Relaxed crystal structures

Mg2AlTaO6 (R3), relaxed in HSE06:
{"group": "R3", "cell": {"a": 5.042, "c": 13.884}, "sites": [["Mg", "3a", 0, 0, 0.358], ["Mg", "3a", 0, 0, 0.6443], ["Ta", "3a", 0, 0, 0.1519], ["Al", "3a", 0, 0, 0.8535], ["O", "9b", 0.3206, 0.0286, 0.2485], ["O", "9b", 0.6952, 0.9881, 0.7578]]}

Ba2GaTaO6 (Fm-3m), relaxed in HSE06:
{"group": "Fm-3m", "cell": {"a": 8.05}, "sites": [["Ba", "8c", 0.25, 0.25, 0.25], ["Ga", "4b", 0.5, 0.5, 0.5], ["Ta", "4a", 0, 0, 0], ["O", "24e", 0.2478, 0, 0]]}

Mg2AlTaO6 (R3), relaxed in HSE06:
{"group": "R3", "cell": {"a": 5.064, "c": 13.543}, "sites": [["Ta", "3a", 0, 0, 0], ["Al", "3a", 0, 0, 0.5005], ["Mg", "3a", 0, 0, 0.2865], ["Mg", "3a", 0, 0, 0.7911], ["O", "9b", 0.0521, 0.3541, 0.0702], ["O", "9b", 0.6565, 0.9531, 0.5677]]}

Sr2AlTaO6 (R-3m), relaxed in HSE06:
{"group": "R-3m", "cell": {"a": 5.502, "c": 27.223}, "sites": [["Sr", "3a", 0, 0, 0], ["Sr", "3b", 0, 0, 0.5], ["Sr", "6c", 0, 0, 0.2413], ["Al", "6c", 0, 0, 0.1294], ["Ta", "6c", 0, 0, 0.379], ["O", "9e", 0.5, 0, 0], ["O", "9d", 0.5, 0, 0.5], ["O", "18h", 0.5033, 0.4967, 0.2494]]}

Sr2AlTaO6 (P63mc), relaxed in HSE06:
{"group": "P6_3mc", "cell": {"a": 5.584, "c": 9.381}, "sites": [["Sr", "2a", 0, 0, 0], ["Sr", "2b", "1/3", "2/3", 0.2951], ["Ta", "2b", "1/3", "2/3", 0.6685], ["Al", "2b", "1/3", "2/3", 0.949], ["O", "6c", 0.496, 0.504, 1.0564], ["O", "6c", 0.1814, 0.8186, 0.8125]]}
